Relaxed structures: Sc2ZnAl3

In Sc2ZnAl3, every Zn atom was replaced by Cu, Ga or Au. Each began in the structure of Sc2ZnAl3, and the atoms and the lattice relaxed within its symmetry.

Sc2CuAl3 (R-3m), relaxed in PBEsol (our DFT code):
{"group": "R-3m", "cell": {"a": 5.305, "c": 12.402}, "sites": [["Al", "9d", 0, 0.5, 0.5], ["Cu", "3a", 0, 0, 0], ["Sc", "6c", 0, 0, 0.3755]]}

Sc2CuAl3 (R-3m), relaxed in BEEF-vdW (VASP):
{"group": "R-3m", "cell": {"a": 5.349, "c": 12.556}, "sites": [["Al", "9d", 0, 0.5, 0.5], ["Cu", "3a", 0, 0, 0], ["Sc", "6c", 0, 0, 0.3757]]}

Sc2GaAl3 (R-3m), relaxed in BEEF-vdW (VASP):
{"group": "R-3m", "cell": {"a": 5.339, "c": 13.05}, "sites": [["Al", "9d", 0, 0.5, 0.5], ["Ga", "3a", 0, 0, 0], ["Sc", "6c", 0, 0, 0.3759]]}

Sc2AuAl3 (R-3m), relaxed in BEEF-vdW (VASP):
{"group": "R-3m", "cell": {"a": 5.391, "c": 13.014}, "sites": [["Al", "9d", 0, 0.5, 0.5], ["Au", "3a", 0, 0, 0], ["Sc", "6c", 0, 0, 0.3764]]}
